Relaxed crystal structures

WTe3O12 (P-1), relaxed in r2SCAN:
{"group": "P-1", "cell": {"a": 4.995, "b": 5.232, "c": 7.232, "alpha": 86.32, "beta": 89.95, "gamma": 89.98}, "sites": [["W", "1a", 0, 0, 0], ["Te", "1b", 0, 0, 0.5], ["Te", "1e", 0.5, 0.5, 0], ["Te", "1h", 0.5, 0.5, 0.5], ["O", "2i", 0.1151, 1.0016, 0.7497], ["O", "2i", 0.1857, 0.3141, 0.4337], ["O", "2i", 0.1926, 0.6922, 0.0577], ["O", "2i", 0.3081, 0.1913, 0.0557], ["O", "2i", 0.3147, 0.8138, 0.434], ["O", "2i", 0.3696, 0.5009, 0.7496]]}
